Relaxed structures: Fm-3m BaS(100) on Ia-3 La2O3(110)

9 cells of BaS(100) on 2 of La2O3(110), with [01-3] along [1-1-1]; the film is strained by +2.4% and −3.4% in the plane and +0.5% along its normal. The learned potential PET-MAD placed the film on the substrate, for up to three pairs of terminations. DFT then relaxed up to 6 Å on each side of the interface, with the rest of the substrate held and the rest of the film rigid, and the same atoms of each slab alone.

The interface (54 Ba, 80 La, 120 O and 54 S atoms), relaxed in r2SCAN+rVV10:
308
Lattice="9.8162 0 0 3.2721 18.5096 0 0 0 50.4" pbc="T T F"
La 4.711 0.272 6.822
O 4.1 2.507 6.833
O 0.89 4.561 6.765
La 11.255 9.527 6.822
O 10.644 11.761 6.833
O 7.434 13.815 6.765
O 7.115 6.402 6.965
La 4.948 6.988 7.026
O 2.652 7.501 7.045
O 3.843 15.656 6.965
La 11.492 16.243 7.026
O 9.196 16.756 7.045
La 1.665 2.4 7.053
La 8.209 11.655 7.053
La 8.451 4.477 7.212
La 5.179 13.732 7.212
O 9.157 2.122 7.302
O 5.885 11.377 7.302
O 2.568 0.045 7.376
O 9.112 9.3 7.376
La 1.816 5.771 8.542
La 8.36 15.025 8.542
O 4.325 5.663 8.749
O 5.628 8.332 8.708
O 10.869 14.918 8.749
O 12.172 17.586 8.708
O 5.627 0.937 8.795
La 8.02 7.83 8.832
O 2.355 10.192 8.795
La 4.748 17.084 8.832
La 4.753 3.272 8.928
La 11.297 12.527 8.928
O 7.13 3.611 9.024
O 9.265 5.779 9.025
O 3.858 12.866 9.024
O 5.993 15.034 9.025
La 8.031 1.32 9.139
O 2.262 3.368 9.073
La 4.759 10.575 9.139
O 8.806 12.623 9.073
O 9.029 9.168 10.623
O 5.756 18.423 10.623
O 2.236 6.903 10.688
La 4.723 7.082 10.72
O 8.781 16.157 10.688
La 11.268 16.337 10.72
O 9.284 2.456 10.846
O 6.012 11.711 10.846
La 4.898 0.006 10.926
La 8.2 4.638 10.926
La 11.442 9.261 10.926
La 4.928 13.893 10.926
O 7.094 6.813 10.976
O 3.822 16.067 10.976
La 1.826 2.185 11.136
O 4.312 2.358 11.136
La 8.37 11.44 11.136
O 10.856 11.613 11.136
O 7.343 0.053 11.219
O 4.071 9.308 11.219
O 7.095 3.458 12.748
La 8.367 7.966 12.677
O 3.823 12.713 12.748
La 5.095 17.221 12.677
O 9.265 5.642 12.838
O 4.314 5.945 12.763
O 5.993 14.896 12.838
O 10.858 15.2 12.763
La 8.367 1.421 12.906
La 1.823 6.048 12.906
La 5.095 10.675 12.906
La 8.367 15.303 12.906
O 2.231 3.675 12.974
O 10.711 8.362 13.049
O 8.775 12.929 12.974
O 7.439 17.617 13.049
O 0.895 0.901 13.063
La 4.722 3.602 13.134
O 7.439 10.156 13.063
La 11.266 12.857 13.134
O 4.167 9.246 14.609
O 10.711 18.501 14.609
La 7.994 4.759 14.681
O 7.328 7.166 14.699
La 4.722 14.014 14.681
O 4.056 16.421 14.699
O 4.056 2.019 14.82
O 10.601 11.274 14.82
La 1.636 2.314 14.909
La 4.908 6.941 14.909
La 8.18 11.569 14.909
La 11.452 16.196 14.909
O 9.032 2.609 14.999
O 5.76 11.864 14.999
O 2.488 6.716 15.12
La 1.823 9.123 15.138
O 9.032 15.971 15.12
La 8.367 18.378 15.138
O 5.649 4.636 15.21
O 12.193 13.891 15.21
La 8.367 1.025 16.685
La 5.095 10.28 16.685
O 1.041 0.953 16.845
O 2.377 3.726 16.756
O 8.921 5.52 16.77
O 7.586 10.208 16.845
O 8.921 12.981 16.756
O 5.649 14.775 16.77
La 4.722 3.207 16.913
La 7.994 7.834 16.913
La 11.266 12.462 16.913
La 4.722 17.089 16.913
O 10.367 8.241 16.981
O 7.095 17.495 16.981
O 5.993 1.169 17.071
La 1.45 5.916 17.142
O 5.503 7.937 17.056
O 2.721 10.424 17.071
La 7.994 15.171 17.142
O 12.047 17.192 17.056
O 5.76 4.558 18.617
O 2.488 13.812 18.617
O 8.775 2.271 18.706
La 1.45 2.446 18.689
O 5.503 11.525 18.706
La 7.994 11.7 18.689
O 2.721 7.071 18.827
O 9.265 16.326 18.827
La 4.908 0 18.917
La 8.18 4.627 18.917
La 1.636 9.255 18.917
La 4.908 13.882 18.917
O 3.823 2.184 19.006
O 10.367 11.438 19.006
La 5.095 6.809 19.145
O 7.586 6.984 19.128
La 11.639 16.064 19.145
O 4.314 16.239 19.128
O 10.601 4.697 19.217
O 7.328 13.952 19.217
La 5.051 3.364 20.712
La 11.701 12.569 20.655
O 1 1.356 20.759
O 10.338 8.087 20.758
O 2.761 10.239 20.823
O 7.647 10.517 20.784
O 7.118 17.316 20.781
O 5.962 1.023 20.879
La 8.316 1.453 20.887
La 1.744 6.049 20.929
La 5.145 10.651 20.935
La 8.475 15.302 20.922
O 12.076 17.606 20.929
O 5.475 8.277 20.973
La 4.737 17.547 21.042
O 7.4 3.772 21.095
O 4.07 5.51 21.093
O 4.228 13.01 21.056
O 10.801 14.807 21.085
La 7.938 8.206 21.171
O 10.695 11.784 22.623
La 4.688 0.107 22.704
O 3.965 2.521 22.719
O 10.521 4.623 22.722
La 11.324 9.365 22.723
O 7.812 13.854 22.688
O 4.19 15.995 22.762
La 1.494 2.319 22.928
O 7.119 6.611 22.918
La 11.581 16.262 22.912
O 5.986 11.494 23.028
La 5.404 13.895 22.989
O 9.2 16.575 22.996
O 8.874 2.038 23.15
La 4.676 6.871 23.064
O 2.292 7.142 23.07
La 8.391 11.549 23.055
O 2.355 0.054 23.19
La 8.137 4.485 23.32
O 8.921 9.199 23.311
O 5.552 8.604 24.326
O 2.795 10.443 24.347
La 11.726 12.627 24.647
La 1.469 5.543 24.716
O 4.251 13.044 24.692
La 8.728 14.86 24.69
La 4.879 17.097 24.735
La 7.685 7.93 24.793
O 11.151 14.91 24.767
O 12.385 17.636 24.818
La 7.666 1.063 24.912
O 3.874 5.385 24.9
La 4.93 10.75 24.875
O 6.346 15.287 24.916
O 5.39 0.68 24.957
La 4.413 3.128 24.954
O 6.863 3.34 25.009
O 9 6.077 25.019
O 1.929 3.094 25.094
O 9.342 12.613 25.08
S 7.192 10.552 27.017
Ba 11.906 16.096 27.094
Ba 5.905 14.073 27.19
Ba 1.168 1.932 27.465
Ba 7.107 3.968 27.584
S 1.727 8.727 27.639
Ba 9.876 11.916 27.62
S 5.144 17.226 27.649
Ba 8.184 18.261 27.555
S 7.938 0.825 27.729
S 3.091 12.699 27.663
S 8.965 15.131 27.668
Ba 3.175 5.824 27.786
S 5.965 6.921 27.829
S 4.143 2.786 27.868
S 10.091 4.803 27.899
Ba 8.871 7.607 28.015
Ba 4.478 9.732 28.107
S 6.313 13.946 30.749
Ba 7.905 0.637 30.85
Ba 3.358 13.075 30.811
Ba 9.216 15.088 30.811
S 12.15 16.07 30.818
Ba 5.259 17.094 30.798
S 8.214 18.144 30.837
S 1.024 1.674 30.861
Ba 3.951 2.681 30.94
S 6.869 3.762 30.903
S 2.861 5.851 30.935
Ba 1.677 8.895 30.949
S 10.285 11.938 30.86
Ba 9.816 4.665 30.97
Ba 5.776 6.744 30.991
S 8.619 7.901 30.996
S 4.578 9.894 31.04
Ba 7.425 10.977 30.97
S 7.859 0.652 34.106
Ba 0.951 1.68 34.106
S 3.859 2.708 34.106
Ba 6.768 3.737 34.106
S 9.676 4.765 34.106
Ba 2.769 5.793 34.106
S 5.677 6.822 34.106
Ba 8.586 7.85 34.106
S 1.678 8.878 34.106
Ba 4.586 9.906 34.106
S 7.495 10.935 34.106
Ba 10.403 11.963 34.106
S 3.496 12.992 34.106
Ba 6.404 14.02 34.106
S 9.313 15.048 34.106
Ba 12.221 16.076 34.106
S 5.314 17.105 34.106
Ba 8.222 18.133 34.106
Ba 7.859 0.652 37.315
S 0.951 1.68 37.315
Ba 3.859 2.708 37.315
S 6.768 3.737 37.315
Ba 9.676 4.765 37.315
S 2.769 5.793 37.315
Ba 5.677 6.822 37.315
S 8.586 7.85 37.315
Ba 1.678 8.878 37.315
S 4.586 9.906 37.315
Ba 7.495 10.935 37.315
S 10.403 11.963 37.315
Ba 3.496 12.992 37.315
S 6.404 14.02 37.315
Ba 9.313 15.048 37.315
S 12.221 16.076 37.315
Ba 5.314 17.105 37.315
S 8.222 18.133 37.315
S 7.862 0.655 40.537
Ba 0.953 1.683 40.527
S 3.863 2.712 40.537
Ba 6.77 3.74 40.527
S 9.68 4.768 40.537
Ba 2.771 5.796 40.527
S 5.681 6.825 40.537
Ba 8.588 7.853 40.527
S 1.682 8.882 40.537
Ba 4.589 9.91 40.527
S 7.499 10.938 40.537
Ba 10.406 11.966 40.527
S 3.5 12.995 40.537
Ba 6.406 14.023 40.527
S 9.317 15.051 40.537
Ba 12.223 16.079 40.527
S 5.317 17.108 40.537
Ba 8.224 18.136 40.527
Ba 7.862 0.649 43.679
S 0.955 1.677 43.67
Ba 3.863 2.706 43.679
S 6.772 3.734 43.67
Ba 9.68 4.763 43.679
S 2.773 5.791 43.67
Ba 5.681 6.819 43.679
S 8.59 7.847 43.67
Ba 1.682 8.876 43.679
S 4.591 9.904 43.67
Ba 7.499 10.932 43.679
S 10.408 11.96 43.67
Ba 3.5 12.989 43.679
S 6.409 14.017 43.67
Ba 9.317 15.046 43.679
S 12.226 16.074 43.67
Ba 5.317 17.102 43.679
S 8.227 18.13 43.67

The strained slab of Fm-3m BaS(100) alone (54 Ba and 54 S atoms), relaxed in r2SCAN+rVV10:
108
Lattice="9.8162 0 0 3.2721 18.5096 0 0 0 30.24" pbc="T T F"
S 7.858 0.651 7.162
Ba 0.95 1.678 7.153
S 3.859 2.707 7.162
Ba 6.767 3.735 7.153
S 9.676 4.764 7.162
Ba 2.768 5.791 7.153
S 5.677 6.821 7.162
Ba 8.585 7.848 7.153
S 1.678 8.877 7.162
Ba 4.586 9.904 7.153
S 7.495 10.934 7.162
Ba 10.403 11.961 7.153
S 3.496 12.99 7.162
Ba 6.404 14.018 7.153
S 9.313 15.047 7.162
Ba 12.221 16.074 7.153
S 5.313 17.104 7.162
Ba 8.222 18.131 7.153
Ba 7.854 0.653 10.303
S 0.947 1.683 10.293
Ba 3.855 2.71 10.303
S 6.763 3.74 10.293
Ba 9.672 4.766 10.303
S 2.764 5.797 10.293
Ba 5.673 6.823 10.303
S 8.581 7.853 10.293
Ba 1.674 8.88 10.303
S 4.582 9.91 10.293
Ba 7.491 10.936 10.303
S 10.399 11.967 10.293
Ba 3.492 12.993 10.303
S 6.4 14.023 10.293
Ba 9.309 15.05 10.303
S 12.217 16.08 10.293
Ba 5.309 17.106 10.303
S 8.218 18.136 10.293
S 7.855 0.652 13.514
Ba 0.947 1.681 13.514
S 3.855 2.709 13.514
Ba 6.764 3.737 13.514
S 9.672 4.766 13.514
Ba 2.765 5.794 13.514
S 5.673 6.822 13.514
Ba 8.582 7.851 13.514
S 1.674 8.879 13.514
Ba 4.583 9.907 13.514
S 7.491 10.936 13.514
Ba 10.399 11.964 13.514
S 3.492 12.992 13.514
Ba 6.4 14.021 13.514
S 9.309 15.049 13.514
Ba 12.217 16.077 13.514
S 5.31 17.105 13.514
Ba 8.218 18.134 13.514
Ba 7.855 0.652 16.723
S 0.947 1.681 16.723
Ba 3.855 2.709 16.723
S 6.764 3.737 16.723
Ba 9.672 4.766 16.723
S 2.765 5.794 16.723
Ba 5.673 6.822 16.723
S 8.582 7.851 16.723
Ba 1.674 8.879 16.723
S 4.583 9.907 16.723
Ba 7.491 10.936 16.723
S 10.399 11.964 16.723
Ba 3.492 12.992 16.723
S 6.4 14.021 16.723
Ba 9.309 15.049 16.723
S 12.217 16.077 16.723
Ba 5.31 17.105 16.723
S 8.218 18.134 16.723
S 7.859 0.656 19.945
Ba 0.949 1.684 19.935
S 3.859 2.712 19.945
Ba 6.766 3.74 19.935
S 9.676 4.769 19.945
Ba 2.767 5.797 19.935
S 5.677 6.826 19.945
Ba 8.584 7.854 19.935
S 1.678 8.882 19.945
Ba 4.585 9.91 19.935
S 7.495 10.939 19.945
Ba 10.402 11.967 19.935
S 3.496 12.996 19.945
Ba 6.403 14.024 19.935
S 9.313 15.052 19.945
Ba 12.22 16.08 19.935
S 5.314 17.109 19.945
Ba 8.22 18.137 19.935
Ba 7.859 0.65 23.087
S 0.951 1.678 23.078
Ba 3.859 2.707 23.087
S 6.769 3.735 23.078
Ba 9.676 4.763 23.087
S 2.769 5.791 23.078
Ba 5.677 6.82 23.087
S 8.586 7.848 23.078
Ba 1.678 8.877 23.087
S 4.587 9.905 23.078
Ba 7.495 10.933 23.087
S 10.404 11.961 23.078
Ba 3.496 12.99 23.087
S 6.405 14.018 23.078
Ba 9.313 15.046 23.087
S 12.222 16.075 23.078
Ba 5.314 17.103 23.087
S 8.223 18.131 23.078

The interface (54 Ba, 80 La, 120 O and 54 S atoms), relaxed in r2SCAN+rVV10:
308
Lattice="9.8162 0 0 3.2721 18.5096 0 0 0 50.4" pbc="T T F"
O 5.573 0.933 6.846
La 1.867 5.608 6.796
O 2.301 10.188 6.846
La 8.412 14.863 6.796
O 5.866 8.563 6.892
O 12.41 17.818 6.892
La 4.71 3.201 7.035
O 4.21 5.542 6.978
La 7.981 7.83 7.003
La 11.254 12.456 7.035
O 10.754 14.797 6.978
La 4.709 17.085 7.003
O 9.386 5.976 7.086
O 6.114 15.231 7.086
La 7.859 1.274 7.198
O 2.182 3.456 7.199
La 4.586 10.528 7.198
O 8.727 12.711 7.199
O 6.941 3.511 7.293
O 3.669 12.766 7.293
O 8.988 9.176 8.511
O 5.716 18.431 8.511
La 4.751 7.072 8.594
La 11.295 16.327 8.594
O 2.235 6.875 8.676
O 8.779 16.13 8.676
O 9.24 2.401 8.821
La 8.243 4.601 8.816
O 5.968 11.656 8.821
La 4.971 13.856 8.816
O 7.155 6.83 8.917
La 11.42 9.248 8.867
O 3.883 16.084 8.917
La 8.148 18.503 8.867
La 1.767 2.192 9.129
O 4.268 2.349 9.148
La 8.311 11.447 9.129
O 10.812 11.604 9.148
O 7.274 0.117 9.163
O 4.002 9.372 9.163
O 7.106 3.474 10.74
O 4.337 5.976 10.729
La 8.363 7.955 10.707
O 3.834 12.729 10.74
O 10.881 15.23 10.729
La 5.091 17.21 10.707
O 9.273 5.659 10.85
O 6.001 14.914 10.85
La 8.341 1.429 10.905
La 1.822 6.041 10.906
La 5.069 10.683 10.905
La 8.367 15.296 10.906
O 2.224 3.686 10.978
O 10.682 8.359 11.041
O 8.768 12.94 10.978
O 7.41 17.614 11.041
O 0.886 0.883 11.056
La 4.739 3.617 11.114
O 7.43 10.138 11.056
La 11.283 12.872 11.114
O 4.167 9.246 12.586
O 10.711 18.501 12.586
La 7.994 4.759 12.658
O 7.328 7.166 12.676
La 4.722 14.014 12.658
O 4.056 16.421 12.676
O 4.056 2.019 12.797
O 10.601 11.274 12.797
La 1.636 2.314 12.886
La 4.908 6.941 12.886
La 8.18 11.569 12.886
La 11.452 16.196 12.886
O 9.032 2.609 12.976
O 5.76 11.864 12.976
O 2.488 6.716 13.097
La 1.823 9.123 13.115
O 9.032 15.971 13.097
La 8.367 18.378 13.115
O 5.649 4.636 13.187
O 12.193 13.891 13.187
La 8.367 1.025 14.662
O 2.377 3.726 14.733
O 8.921 5.52 14.747
La 5.095 10.28 14.662
O 8.921 12.981 14.733
O 5.649 14.775 14.747
O 1.041 0.953 14.822
O 7.586 10.208 14.822
La 4.722 3.207 14.89
La 7.994 7.834 14.89
La 11.266 12.462 14.89
La 4.722 17.089 14.89
O 5.993 1.169 15.048
O 5.503 7.937 15.033
O 10.367 8.241 14.958
O 2.721 10.424 15.048
O 12.047 17.192 15.033
O 7.095 17.495 14.958
La 1.45 5.916 15.118
La 7.994 15.171 15.118
O 5.76 4.558 16.594
O 2.488 13.812 16.594
O 8.775 2.271 16.683
La 1.45 2.446 16.666
O 5.503 11.525 16.683
La 7.994 11.7 16.666
O 2.721 7.071 16.804
O 9.265 16.326 16.804
La 4.908 0 16.894
La 8.18 4.627 16.894
La 1.636 9.255 16.894
La 4.908 13.882 16.894
O 3.823 2.184 16.983
O 10.367 11.438 16.983
La 5.095 6.809 17.122
O 7.586 6.984 17.105
La 11.639 16.064 17.122
O 4.314 16.239 17.105
O 10.601 4.697 17.194
O 7.328 13.952 17.194
La 5.095 3.339 18.669
O 10.367 8.085 18.74
La 11.639 12.594 18.669
O 7.095 17.34 18.74
O 5.993 1.014 18.83
O 1.041 1.318 18.755
O 2.721 10.269 18.83
O 7.586 10.572 18.755
La 8.367 1.421 18.898
La 1.823 6.048 18.898
La 5.095 10.675 18.898
La 8.367 15.303 18.898
O 7.439 3.735 19.04
O 5.503 8.302 18.965
O 4.167 12.99 19.04
O 12.047 17.557 18.965
O 4.167 5.529 19.055
La 7.994 8.23 19.126
O 10.711 14.783 19.055
La 4.722 17.485 19.126
O 0.823 4.617 20.553
La 11.232 9.42 20.575
O 7.515 13.859 20.648
La 4.732 0.131 20.683
O 4.038 2.528 20.652
O 10.608 11.816 20.681
La 1.623 2.293 20.836
O 7.22 6.638 20.821
La 4.81 6.994 20.909
O 4.131 15.898 20.854
La 11.524 16.206 20.917
La 8.208 11.541 21.005
O 9.104 16.525 21.013
O 9.016 2.101 21.087
La 8.313 4.515 21.077
O 2.372 7.237 21.052
O 8.89 9.208 21.148
O 5.791 11.328 21.143
La 5.196 13.724 21.145
O 2.389 0.013 21.254
O 2.574 10.217 22.47
La 1.697 5.584 22.656
O 5.652 0.948 22.778
O 4.155 5.583 22.811
O 5.463 8.306 22.805
O 11.014 14.904 22.837
La 8.58 14.966 22.773
La 4.676 3.25 22.871
La 7.771 7.83 22.928
La 11.485 12.5 22.881
O 12.326 17.643 22.854
O 2.181 3.263 22.952
O 7.043 3.656 22.962
La 4.835 17.04 23.035
O 9.12 5.82 23.077
O 9.066 12.642 23.093
O 4.054 12.881 23.114
O 6.19 15.07 23.092
La 8.039 1.338 23.17
La 4.831 10.552 23.325
La 11.289 9.021 24.147
O 8.944 9.434 24.071
O 6.475 11.826 24.547
O 1.912 6.712 24.713
La 4.388 7.035 24.696
La 11.482 16.459 24.714
O 9.243 2.629 24.79
La 7.992 4.709 24.76
O 11.081 11.206 24.836
La 5.348 13.868 24.845
O 3.879 15.651 24.837
O 9.032 16.313 24.753
O 5.772 18.492 24.817
La 5.048 0.079 24.889
La 1.814 2.176 24.929
O 6.755 6.702 24.979
O 3.653 9.185 25.032
La 8.744 11.399 25.015
O 7.392 0.198 25.121
O 4.197 2.567 25.065
Ba 8.26 1.528 27.246
Ba 2.361 10.193 27.289
Ba 10.599 6.011 27.383
Ba 6.565 7.723 27.509
S 10.554 13.129 27.544
Ba 5.503 17.894 27.521
Ba 4.505 3.55 27.572
S 9.252 9.156 27.565
S 6.564 14.928 27.609
S 1.479 2.764 27.698
S 7.54 4.683 27.665
S 3.698 6.659 27.683
Ba 9.413 16.014 27.682
S 5.197 0.499 27.799
S 4.954 11.425 27.812
S 12.353 17.077 27.752
Ba 3.584 14.179 27.963
Ba 7.779 12.04 28.162
S 10.228 5.864 30.711
S 8.287 1.705 30.836
Ba 1.4 2.741 30.807
S 4.362 3.73 30.845
Ba 7.312 4.75 30.809
Ba 3.346 6.826 30.804
S 6.24 7.893 30.788
Ba 9.15 8.852 30.827
S 2.153 9.954 30.807
S 5.687 18.119 30.807
Ba 5.359 0.673 30.876
Ba 4.998 10.906 30.9
Ba 10.818 12.984 30.904
Ba 6.747 15.127 30.933
S 9.671 16.031 30.866
Ba 12.544 17.218 30.898
S 7.905 12.012 31.048
S 3.854 14.092 30.963
S 5.399 0.674 34.07
Ba 8.307 1.703 34.07
S 1.4 2.731 34.07
Ba 4.308 3.76 34.07
S 7.217 4.788 34.07
Ba 10.125 5.816 34.07
S 3.217 6.844 34.07
Ba 6.126 7.873 34.07
S 9.034 8.901 34.07
Ba 2.127 9.929 34.07
S 5.035 10.958 34.07
Ba 7.944 11.986 34.07
S 10.852 13.014 34.07
Ba 3.945 14.043 34.07
S 6.853 15.071 34.07
Ba 9.762 16.099 34.07
S 12.67 17.128 34.07
Ba 5.762 18.156 34.07
Ba 5.399 0.674 37.279
S 8.307 1.703 37.279
Ba 1.4 2.731 37.279
S 4.308 3.76 37.279
Ba 7.217 4.788 37.279
S 10.125 5.816 37.279
Ba 3.217 6.844 37.279
S 6.126 7.873 37.279
Ba 9.034 8.901 37.279
S 2.127 9.929 37.279
Ba 5.035 10.958 37.279
S 7.944 11.986 37.279
Ba 10.852 13.014 37.279
S 3.945 14.043 37.279
Ba 6.853 15.071 37.279
S 9.762 16.099 37.279
Ba 12.67 17.128 37.279
S 5.762 18.156 37.279
S 5.403 0.678 40.5
Ba 8.31 1.706 40.49
S 1.404 2.735 40.5
Ba 4.311 3.763 40.49
S 7.221 4.791 40.5
Ba 10.128 5.819 40.49
S 3.221 6.848 40.5
Ba 6.128 7.876 40.49
S 9.039 8.904 40.5
Ba 2.129 9.932 40.49
S 5.039 10.961 40.5
Ba 7.946 11.989 40.49
S 10.856 13.018 40.5
Ba 3.947 14.046 40.49
S 6.857 15.074 40.5
Ba 9.764 16.102 40.49
S 12.674 17.131 40.5
Ba 5.765 18.159 40.49
Ba 5.403 0.672 43.643
S 8.312 1.7 43.633
Ba 1.404 2.729 43.643
S 4.313 3.757 43.633
Ba 7.221 4.785 43.643
S 10.13 5.813 43.633
Ba 3.221 6.842 43.643
S 6.131 7.87 43.633
Ba 9.039 8.899 43.643
S 2.131 9.927 43.633
Ba 5.039 10.955 43.643
S 7.948 11.983 43.633
Ba 10.856 13.012 43.643
S 3.949 14.04 43.633
Ba 6.857 15.068 43.643
S 9.766 16.096 43.633
Ba 12.674 17.125 43.643
S 5.767 18.153 43.633
